Relaxed structures from a DFT study of an adlayer of chd on Ir(111)

They can include metastable forms and reference structures, such as a clean host or a free molecule. Learned potentials proposed many of the starting structures, and made any amorphous part.

A slab (C42H56Ir150), relaxed in rev-vdW-DF2 with the first 100 atoms held:
248
Lattice="13.643 0 0 -6.8215 11.8152 0 0 0 30" pbc="T T F"
Ir 1.364 0.788 6
Ir 4.093 0.788 6
Ir 6.821 0.788 6
Ir 9.55 0.788 6
Ir 12.279 0.788 6
Ir 0 3.151 6
Ir 2.729 3.151 6
Ir 5.457 3.151 6
Ir 8.186 3.151 6
Ir 10.914 3.151 6
Ir -1.364 5.514 6
Ir 1.364 5.514 6
Ir 4.093 5.514 6
Ir 6.822 5.514 6
Ir 9.55 5.514 6
Ir -2.729 7.877 6
Ir 0 7.877 6
Ir 2.729 7.877 6
Ir 5.457 7.877 6
Ir 8.186 7.877 6
Ir -4.093 10.24 6
Ir -1.364 10.24 6
Ir 1.364 10.24 6
Ir 4.093 10.24 6
Ir 6.822 10.24 6
Ir 0 0 8.228
Ir 2.729 0 8.228
Ir 5.457 0 8.228
Ir 8.186 0 8.228
Ir 10.914 0 8.228
Ir -1.364 2.363 8.228
Ir 1.364 2.363 8.228
Ir 4.093 2.363 8.228
Ir 6.822 2.363 8.228
Ir 9.55 2.363 8.228
Ir -2.729 4.726 8.228
Ir 0 4.726 8.228
Ir 2.729 4.726 8.228
Ir 5.457 4.726 8.228
Ir 8.186 4.726 8.228
Ir -4.093 7.089 8.228
Ir -1.364 7.089 8.228
Ir 1.364 7.089 8.228
Ir 4.093 7.089 8.228
Ir 6.821 7.089 8.228
Ir -5.457 9.452 8.228
Ir -2.729 9.452 8.228
Ir 0 9.452 8.228
Ir 2.729 9.452 8.228
Ir 5.457 9.452 8.228
Ir 0 1.575 10.456
Ir 2.729 1.575 10.456
Ir 5.457 1.575 10.456
Ir 8.186 1.575 10.456
Ir 10.914 1.575 10.456
Ir -1.364 3.938 10.456
Ir 1.364 3.938 10.456
Ir 4.093 3.938 10.456
Ir 6.822 3.938 10.456
Ir 9.55 3.938 10.456
Ir -2.729 6.301 10.456
Ir 0 6.301 10.456
Ir 2.729 6.301 10.456
Ir 5.457 6.301 10.456
Ir 8.186 6.301 10.456
Ir -4.093 8.665 10.456
Ir -1.364 8.665 10.456
Ir 1.364 8.665 10.456
Ir 4.093 8.665 10.456
Ir 6.821 8.665 10.456
Ir -5.457 11.027 10.456
Ir -2.729 11.027 10.456
Ir 0 11.027 10.456
Ir 2.729 11.027 10.456
Ir 5.457 11.027 10.456
Ir 1.364 0.788 12.684
Ir 4.093 0.788 12.684
Ir 6.821 0.788 12.684
Ir 9.55 0.788 12.684
Ir 12.279 0.788 12.684
Ir 0 3.151 12.684
Ir 2.729 3.151 12.684
Ir 5.457 3.151 12.684
Ir 8.186 3.151 12.684
Ir 10.914 3.151 12.684
Ir -1.364 5.514 12.684
Ir 1.364 5.514 12.684
Ir 4.093 5.514 12.684
Ir 6.822 5.514 12.684
Ir 9.55 5.514 12.684
Ir -2.729 7.877 12.684
Ir 0 7.877 12.684
Ir 2.729 7.877 12.684
Ir 5.457 7.877 12.684
Ir 8.186 7.877 12.684
Ir -4.093 10.24 12.684
Ir -1.364 10.24 12.684
Ir 1.364 10.24 12.684
Ir 4.093 10.24 12.684
Ir 6.822 10.24 12.684
Ir 2.722 0.003 14.916
Ir 5.463 0.005 14.906
Ir 9.558 2.35 14.901
Ir 1.377 2.367 14.916
Ir 4.084 2.363 14.899
Ir 6.816 2.365 14.924
Ir 12.277 2.357 14.907
Ir -2.721 4.728 14.898
Ir 0.004 4.709 14.918
Ir 2.723 4.733 14.908
Ir 5.448 4.744 14.902
Ir 8.176 4.74 14.898
Ir -4.096 7.112 14.908
Ir -1.361 7.107 14.914
Ir 1.373 7.085 14.902
Ir 4.106 7.085 14.909
Ir 6.818 7.097 14.916
Ir 5.451 9.45 14.911
Ir -5.451 9.457 14.9
Ir -2.723 9.453 14.906
Ir 0.004 9.463 14.901
Ir 2.739 9.453 14.915
Ir -6.81 11.804 14.914
Ir 1.367 11.794 14.926
Ir 4.09 11.804 14.948
Ir 0.006 1.595 17.031
Ir 8.214 1.574 17.045
Ir 4.08 3.91 17.05
Ir 9.525 3.958 17.044
Ir -2.747 6.277 17.048
Ir -2.724 11.036 17.032
Ir 6.802 3.916 17.082
Ir -0.042 6.311 17.062
Ir 2.722 6.318 17.122
Ir 1.331 8.656 17.051
Ir 6.848 8.685 17.053
Ir 5.495 11.063 17.149
Ir 2.727 1.593 17.182
Ir 5.449 1.586 17.164
Ir 10.894 1.613 17.184
Ir -1.416 3.938 17.175
Ir 1.34 3.966 17.19
Ir 5.454 6.278 17.197
Ir 8.191 6.303 17.15
Ir 4.108 8.642 17.162
Ir -4.088 8.663 17.192
Ir -1.344 8.684 17.174
Ir -5.441 11.013 17.199
Ir 0.002 11.029 17.21
Ir 2.737 11.025 17.223
H 5.685 11.321 18.708
H 6.451 4.513 18.884
H 0.361 5.549 19.019
C 4.122 9.371 18.979
H 7.763 0.645 19.085
C 2.058 1.176 19.15
H 1.048 1.68 19.095
C 1.285 4.875 19.133
C 6.243 5.677 19.083
C 2.482 5.779 19.134
H -3.246 7.143 19.073
C -3.337 8.271 19.144
C 6.795 0.072 19.167
C 5.689 1.099 19.198
C 11.139 2.129 19.237
C -1.588 3.318 19.238
C 7.603 6.307 19.178
C -1.926 8.8 19.195
C -5.039 11.511 19.227
H -0.55 2.97 19.318
H 3.343 5.122 19.329
H 2.069 9.669 19.332
C 3.004 10.265 19.273
H 9.308 3.196 19.42
H 7.473 7.377 19.419
H 4.748 0.599 19.493
H -1.957 9.877 19.452
H -4.093 10.984 19.459
H 11.667 1.253 19.647
H 5.929 8.429 19.76
H 1.517 7.502 19.925
H 9.189 1.529 19.971
C 9.847 2.403 19.976
H 7.006 2.598 20.008
C 5.05 9.018 20.026
H 8.373 4.564 20.138
H -1.194 6.987 20.057
C 6.026 2.151 20.245
C 2.368 6.856 20.192
H 3.263 7.483 20.196
H 13.571 0.096 20.256
H 5.3 2.977 20.259
C -1.832 4.324 20.29
H -1.207 5.215 20.287
C 8.397 5.652 20.294
H 9.449 5.952 20.319
C -1.167 8.062 20.283
H -0.107 8.345 20.317
C 2.704 1.665 20.399
H 3.309 2.573 20.377
C 5.554 5.629 20.401
C -4.029 8.555 20.432
H 7.281 10.242 20.439
C -5.999 11.275 20.386
C 1.167 4.221 20.471
H 4.491 5.415 20.456
H 8.533 8.7 20.462
H 0.391 10.153 20.544
C 0.023 11.177 20.477
H 4.051 11.741 20.452
H 0.73 3.23 20.586
C 3.206 11.049 20.562
H 2.316 11.624 20.835
C 10.993 4.111 21.336
C 4.75 9.262 21.324
C 10.104 2.907 21.397
C 6.515 0.031 21.6
C 2.438 1.046 21.564
C 6.076 1.469 21.636
C 1.579 4.862 21.58
C 6.231 5.782 21.556
C 7.714 5.965 21.636
C 2.163 6.242 21.598
C -3.317 8.563 21.575
C -1.833 8.341 21.652
C 3.559 10.082 21.7
C -5.282 11.664 21.7
H 9.146 3.151 21.892
H 2.702 9.413 21.93
H 10.563 2.106 22.013
H 7.951 6.998 21.955
H 5.08 1.516 22.109
H 3.128 6.214 22.142
H 5.375 8.831 22.113
H -1.377 9.237 22.111
H -4.679 10.811 22.058
H -2.688 4.841 22.151
H 1.519 6.906 22.209
H 6.746 2.038 22.309
H 8.126 5.318 22.433
H -1.618 7.51 22.352
H 0.791 0.039 22.493
H 2.871 1.44 22.491
H 1.483 4.351 22.545
H 5.671 5.751 22.498
H -3.832 8.736 22.527
H 3.757 10.643 22.63
H -0.235 11.334 22.567

A slab (C42H56Ir150), relaxed in rev-vdW-DF2 with the first 100 atoms held:
248
Lattice="13.643 0 0 -6.8215 11.8152 0 0 0 30" pbc="T T F"
Ir 1.364 0.788 6
Ir 4.093 0.788 6
Ir 6.821 0.788 6
Ir 9.55 0.788 6
Ir 12.279 0.788 6
Ir 0 3.151 6
Ir 2.729 3.151 6
Ir 5.457 3.151 6
Ir 8.186 3.151 6
Ir 10.914 3.151 6
Ir -1.364 5.514 6
Ir 1.364 5.514 6
Ir 4.093 5.514 6
Ir 6.822 5.514 6
Ir 9.55 5.514 6
Ir -2.729 7.877 6
Ir 0 7.877 6
Ir 2.729 7.877 6
Ir 5.457 7.877 6
Ir 8.186 7.877 6
Ir -4.093 10.24 6
Ir -1.364 10.24 6
Ir 1.364 10.24 6
Ir 4.093 10.24 6
Ir 6.822 10.24 6
Ir 0 0 8.228
Ir 2.729 0 8.228
Ir 5.457 0 8.228
Ir 8.186 0 8.228
Ir 10.914 0 8.228
Ir -1.364 2.363 8.228
Ir 1.364 2.363 8.228
Ir 4.093 2.363 8.228
Ir 6.822 2.363 8.228
Ir 9.55 2.363 8.228
Ir -2.729 4.726 8.228
Ir 0 4.726 8.228
Ir 2.729 4.726 8.228
Ir 5.457 4.726 8.228
Ir 8.186 4.726 8.228
Ir -4.093 7.089 8.228
Ir -1.364 7.089 8.228
Ir 1.364 7.089 8.228
Ir 4.093 7.089 8.228
Ir 6.821 7.089 8.228
Ir -5.457 9.452 8.228
Ir -2.729 9.452 8.228
Ir 0 9.452 8.228
Ir 2.729 9.452 8.228
Ir 5.457 9.452 8.228
Ir 0 1.575 10.456
Ir 2.729 1.575 10.456
Ir 5.457 1.575 10.456
Ir 8.186 1.575 10.456
Ir 10.914 1.575 10.456
Ir -1.364 3.938 10.456
Ir 1.364 3.938 10.456
Ir 4.093 3.938 10.456
Ir 6.822 3.938 10.456
Ir 9.55 3.938 10.456
Ir -2.729 6.301 10.456
Ir 0 6.301 10.456
Ir 2.729 6.301 10.456
Ir 5.457 6.301 10.456
Ir 8.186 6.301 10.456
Ir -4.093 8.665 10.456
Ir -1.364 8.665 10.456
Ir 1.364 8.665 10.456
Ir 4.093 8.665 10.456
Ir 6.821 8.665 10.456
Ir -5.457 11.027 10.456
Ir -2.729 11.027 10.456
Ir 0 11.027 10.456
Ir 2.729 11.027 10.456
Ir 5.457 11.027 10.456
Ir 1.364 0.788 12.684
Ir 4.093 0.788 12.684
Ir 6.821 0.788 12.684
Ir 9.55 0.788 12.684
Ir 12.279 0.788 12.684
Ir 0 3.151 12.684
Ir 2.729 3.151 12.684
Ir 5.457 3.151 12.684
Ir 8.186 3.151 12.684
Ir 10.914 3.151 12.684
Ir -1.364 5.514 12.684
Ir 1.364 5.514 12.684
Ir 4.093 5.514 12.684
Ir 6.822 5.514 12.684
Ir 9.55 5.514 12.684
Ir -2.729 7.877 12.684
Ir 0 7.877 12.684
Ir 2.729 7.877 12.684
Ir 5.457 7.877 12.684
Ir 8.186 7.877 12.684
Ir -4.093 10.24 12.684
Ir -1.364 10.24 12.684
Ir 1.364 10.24 12.684
Ir 4.093 10.24 12.684
Ir 6.822 10.24 12.684
Ir 2.737 0.005 14.929
Ir 5.47 0.005 14.895
Ir 8.184 0.001 14.903
Ir 13.629 0.013 14.9
Ir -1.354 2.356 14.925
Ir 1.369 2.372 14.934
Ir 4.087 2.386 14.907
Ir 6.823 2.389 14.903
Ir 9.56 2.353 14.896
Ir -2.719 4.715 14.899
Ir 0.013 4.695 14.924
Ir 2.731 4.733 14.944
Ir 5.449 4.729 14.917
Ir 8.184 4.736 14.889
Ir -1.353 7.085 14.891
Ir 1.376 7.074 14.896
Ir 4.09 7.092 14.908
Ir 6.818 7.096 14.905
Ir 9.538 7.083 14.883
Ir -2.729 9.443 14.928
Ir 5.434 9.447 14.912
Ir -0.006 9.459 14.91
Ir 2.73 9.46 14.913
Ir 8.177 9.46 14.932
Ir 4.074 11.811 14.921
Ir 5.466 1.592 17.045
Ir 9.519 3.962 17.036
Ir -2.703 6.292 17.05
Ir -0.043 6.308 17.043
Ir 5.414 6.317 17.047
Ir 1.36 8.65 17.034
Ir 2.75 1.577 17.144
Ir 8.176 1.576 17.062
Ir -1.401 3.922 17.15
Ir -4.06 8.647 17.094
Ir -5.487 11.002 17.084
Ir 5.439 11.027 17.052
Ir -2.719 11.051 17.08
Ir 0.022 1.527 17.184
Ir 10.889 1.613 17.174
Ir 4.106 3.91 17.187
Ir 1.367 3.967 17.204
Ir 6.854 3.984 17.164
Ir 2.704 6.339 17.194
Ir 8.222 6.311 17.164
Ir -1.354 8.635 17.183
Ir 4.098 8.67 17.204
Ir 6.802 8.67 17.157
Ir -0.01 11.056 17.171
Ir 2.689 11.051 17.208
H -4.257 8.26 18.803
H -2.119 11.051 18.844
H -5.714 11.347 18.809
H 0.253 5.382 18.946
C 8.479 7.373 18.939
C 0.85 0.746 18.981
C -0.961 10.72 19.008
H 5.144 2.434 19.079
C 6.187 4.313 19.142
H 4.963 10.211 19.091
C 2.193 1.384 19.169
C 11.043 2.237 19.203
C -1.641 3.396 19.221
C 4.899 3.545 19.155
C 1.249 4.851 19.162
H 5.911 5.4 19.196
C 2.256 5.97 19.23
C 7.234 8.164 19.171
C -1.01 9.231 19.181
C 4.081 9.495 19.168
C 2.834 10.342 19.226
H 1.957 9.67 19.315
H -0.623 3.012 19.36
H 9.306 3.465 19.368
H 0.017 8.904 19.414
H 2.027 2.423 19.467
H 6.45 7.446 19.463
H 3.219 5.614 19.628
H 11.495 1.351 19.659
H 9.007 1.785 19.814
C 9.749 2.589 19.892
H 0.62 7.18 19.918
H -3.768 11.418 20.041
H 9.806 5.986 20.055
H -5.322 9.784 20.076
H 12.713 0.23 20.224
H 6.496 0.689 20.188
C -1.905 4.441 20.238
H -1.324 5.365 20.194
C 9.056 6.771 20.162
C 1.672 6.997 20.192
H 2.197 7.953 20.174
H -2.913 9.226 20.206
C 0.115 0.543 20.256
C 2.979 0.682 20.263
H 7.987 4.533 20.337
C 7.449 9.149 20.308
C -0.638 11.457 20.256
H 4.004 1.063 20.362
C 4.176 3.713 20.436
C 7.015 4.031 20.381
H -1.979 7.741 20.449
H 4.914 7.808 20.396
C 4.308 8.716 20.422
C -1.891 8.834 20.352
H 8.758 0.023 20.524
H 10.534 0.056 20.482
H 7.187 2.945 20.468
H 3.133 3.421 20.505
C 1.045 4.245 20.519
H 6.592 9.814 20.464
C 2.835 11.21 20.475
H 0.648 3.235 20.642
C 10.04 3.011 21.337
C 10.926 4.222 21.288
C 0.744 0.65 21.444
C 8.67 7.205 21.378
C 4.785 4.167 21.548
C -0.766 10.845 21.451
C 2.22 0.876 21.592
C 6.237 4.535 21.61
C 1.263 4.974 21.631
C 1.724 6.4 21.61
C 7.731 8.357 21.599
C 3.807 9.139 21.597
C -1.277 9.44 21.634
H 6.345 5.635 21.682
C 2.883 10.313 21.729
H 10.524 2.177 21.886
H 9.109 3.234 21.883
H 1.864 9.929 21.942
H 2.409 1.89 21.995
H 2.758 6.461 22.003
H 6.78 7.988 22.031
H -0.446 8.797 21.986
H -2.779 4.96 22.094
H 9.068 6.703 22.268
H 1.109 7.004 22.304
H 2.617 0.183 22.357
H 0.157 0.52 22.361
H 8.152 9.032 22.368
H -0.493 11.395 22.358
H 6.689 4.137 22.538
H 4.194 4.264 22.467
H 4.01 8.559 22.504
H -2.019 9.426 22.453
H 1.085 4.51 22.608
H 3.153 10.92 22.613

A slab (C42H56Ir150), relaxed in rev-vdW-DF2 with the first 100 atoms held:
248
Lattice="13.643 0 0 -6.8215 11.8152 0 0 0 30" pbc="T T F"
Ir 1.364 0.788 6
Ir 4.093 0.788 6
Ir 6.821 0.788 6
Ir 9.55 0.788 6
Ir 12.279 0.788 6
Ir 0 3.151 6
Ir 2.729 3.151 6
Ir 5.457 3.151 6
Ir 8.186 3.151 6
Ir 10.914 3.151 6
Ir -1.364 5.514 6
Ir 1.364 5.514 6
Ir 4.093 5.514 6
Ir 6.822 5.514 6
Ir 9.55 5.514 6
Ir -2.729 7.877 6
Ir 0 7.877 6
Ir 2.729 7.877 6
Ir 5.457 7.877 6
Ir 8.186 7.877 6
Ir -4.093 10.24 6
Ir -1.364 10.24 6
Ir 1.364 10.24 6
Ir 4.093 10.24 6
Ir 6.822 10.24 6
Ir 0 0 8.228
Ir 2.729 0 8.228
Ir 5.457 0 8.228
Ir 8.186 0 8.228
Ir 10.914 0 8.228
Ir -1.364 2.363 8.228
Ir 1.364 2.363 8.228
Ir 4.093 2.363 8.228
Ir 6.822 2.363 8.228
Ir 9.55 2.363 8.228
Ir -2.729 4.726 8.228
Ir 0 4.726 8.228
Ir 2.729 4.726 8.228
Ir 5.457 4.726 8.228
Ir 8.186 4.726 8.228
Ir -4.093 7.089 8.228
Ir -1.364 7.089 8.228
Ir 1.364 7.089 8.228
Ir 4.093 7.089 8.228
Ir 6.821 7.089 8.228
Ir -5.457 9.452 8.228
Ir -2.729 9.452 8.228
Ir 0 9.452 8.228
Ir 2.729 9.452 8.228
Ir 5.457 9.452 8.228
Ir 0 1.575 10.456
Ir 2.729 1.575 10.456
Ir 5.457 1.575 10.456
Ir 8.186 1.575 10.456
Ir 10.914 1.575 10.456
Ir -1.364 3.938 10.456
Ir 1.364 3.938 10.456
Ir 4.093 3.938 10.456
Ir 6.822 3.938 10.456
Ir 9.55 3.938 10.456
Ir -2.729 6.301 10.456
Ir 0 6.301 10.456
Ir 2.729 6.301 10.456
Ir 5.457 6.301 10.456
Ir 8.186 6.301 10.456
Ir -4.093 8.665 10.456
Ir -1.364 8.665 10.456
Ir 1.364 8.665 10.456
Ir 4.093 8.665 10.456
Ir 6.821 8.665 10.456
Ir -5.457 11.027 10.456
Ir -2.729 11.027 10.456
Ir 0 11.027 10.456
Ir 2.729 11.027 10.456
Ir 5.457 11.027 10.456
Ir 1.364 0.788 12.684
Ir 4.093 0.788 12.684
Ir 6.821 0.788 12.684
Ir 9.55 0.788 12.684
Ir 12.279 0.788 12.684
Ir 0 3.151 12.684
Ir 2.729 3.151 12.684
Ir 5.457 3.151 12.684
Ir 8.186 3.151 12.684
Ir 10.914 3.151 12.684
Ir -1.364 5.514 12.684
Ir 1.364 5.514 12.684
Ir 4.093 5.514 12.684
Ir 6.822 5.514 12.684
Ir 9.55 5.514 12.684
Ir -2.729 7.877 12.684
Ir 0 7.877 12.684
Ir 2.729 7.877 12.684
Ir 5.457 7.877 12.684
Ir 8.186 7.877 12.684
Ir -4.093 10.24 12.684
Ir -1.364 10.24 12.684
Ir 1.364 10.24 12.684
Ir 4.093 10.24 12.684
Ir 6.822 10.24 12.684
Ir 5.446 0.005 14.939
Ir 8.171 0.004 14.909
Ir 10.92 0.008 14.934
Ir 12.267 2.343 14.905
Ir 1.358 2.363 14.926
Ir 4.081 2.37 14.908
Ir 6.82 2.381 14.909
Ir 9.552 2.363 14.906
Ir -0.005 4.734 14.91
Ir 2.733 4.734 14.909
Ir 5.458 4.72 14.909
Ir 8.174 4.742 14.914
Ir 10.909 4.723 14.897
Ir -4.083 7.107 14.894
Ir -1.356 7.087 14.891
Ir 1.37 7.077 14.902
Ir 4.103 7.106 14.906
Ir 6.832 7.102 14.908
Ir -0.011 9.441 14.886
Ir -5.458 9.463 14.931
Ir -2.729 9.451 14.924
Ir 2.741 9.47 14.894
Ir 5.471 9.476 14.914
Ir -4.109 11.793 14.914
Ir 6.811 11.809 14.938
Ir 1.39 8.657 17.034
Ir 2.753 1.544 17.052
Ir -0.004 1.57 17.144
Ir 5.463 1.568 17.105
Ir 8.189 1.562 17.055
Ir -1.342 3.928 17.055
Ir 1.373 3.924 17.082
Ir 9.545 3.946 17.111
Ir -2.669 6.304 17.053
Ir 2.784 6.301 17.146
Ir 5.451 6.298 17.054
Ir 8.223 6.266 17.071
Ir 4.117 8.626 17.068
Ir 0.048 11.001 17.076
Ir 2.702 11.046 17.136
Ir 10.933 1.614 17.197
Ir 4.092 3.898 17.186
Ir 6.853 3.946 17.197
Ir 0 6.276 17.194
Ir -4.101 8.625 17.16
Ir -1.325 8.637 17.161
Ir 6.821 8.643 17.165
Ir -5.441 11.044 17.204
Ir -2.716 11.005 17.171
Ir 5.424 10.984 17.214
H 5.296 1.977 18.829
H 8.6 6.67 18.808
H -0.134 10.395 18.816
H 2.449 0.893 18.915
H 1.164 4.547 18.874
H 4.376 9.222 18.927
C 4.893 3.162 18.987
H -1.711 3.291 18.959
C 0.839 5.69 19.045
C 8.798 7.876 18.975
C -1.074 9.628 18.981
C 1.502 0.224 19.1
C 11.004 2.602 19.104
C 9.809 3.505 19.135
C 2.12 6.47 19.14
C 4.55 10.383 19.096
C 0.33 1.163 19.183
C 6.147 3.942 19.218
C 7.423 8.44 19.182
C -2.247 10.533 19.19
C 3.18 10.997 19.172
H 1.836 7.536 19.268
H 10.102 0.24 19.446
H 8.948 2.883 19.416
H 5.843 4.989 19.404
H 13.102 0.568 19.485
H 7.54 9.48 19.511
H -3.089 9.905 19.511
H -2.795 5.253 19.808
H 1.453 2.837 19.954
H 6.724 6.577 20.008
H 2.223 9.26 20.043
H 5.846 0.233 20.056
H 3.121 2.418 20.084
C 10.001 4.626 20.137
H -0.055 8.017 20.144
C 0.571 2.243 20.226
C 4.099 2.877 20.205
H 3.249 5.016 20.247
H 9.132 5.297 20.161
H -2.954 7.687 20.159
C -4.04 7.798 20.224
C -0.641 8.931 20.219
C 2.327 10.341 20.238
H -0.257 2.958 20.292
H -0.93 5.239 20.325
C 0.106 5.585 20.331
C 2.973 6.075 20.326
C 6.712 7.648 20.27
H 1.313 10.766 20.256
C -1.913 11.517 20.3
H 4.133 0.46 20.448
H 7.128 2.377 20.361
H 3.91 6.655 20.355
H 5.66 7.942 20.398
C 5.224 10.418 20.426
C -5.044 11.414 20.425
C 11.191 1.989 20.452
C 6.873 3.449 20.46
H 6.309 10.374 20.5
H -4.535 10.453 20.497
H 11.652 1.011 20.571
H 7.799 4.001 20.629
C 4.578 3.121 21.439
C 8.98 7.835 21.419
C -0.985 9.428 21.423
C 0.723 5.864 21.498
C 1.433 0.24 21.56
C 0.767 1.584 21.61
C 10.821 2.666 21.557
C 10.25 4.053 21.555
C 2.157 6.302 21.616
C 7.485 7.87 21.59
C 4.497 10.497 21.56
C 2.999 10.57 21.61
C -1.733 10.717 21.61
C 5.956 3.65 21.682
H 5.904 4.73 21.933
H 2.181 7.376 21.892
H 7.194 8.841 22.037
H 2.715 11.569 21.996
H -0.215 1.47 22.109
H 9.307 4.046 22.135
H -2.724 4.729 22.123
H -2.725 10.498 22.054
H 1.342 2.261 22.271
H 3.939 2.918 22.306
H 7.189 7.109 22.337
H -4.055 7.822 22.332
H -0.707 8.869 22.324
H 0.148 5.785 22.428
H 2.61 9.849 22.353
H -1.212 11.341 22.361
H 10.963 2.193 22.536
H 2.634 5.774 22.463
H 5.029 10.542 22.518
H -5.181 11.571 22.522
H 6.396 3.16 22.57
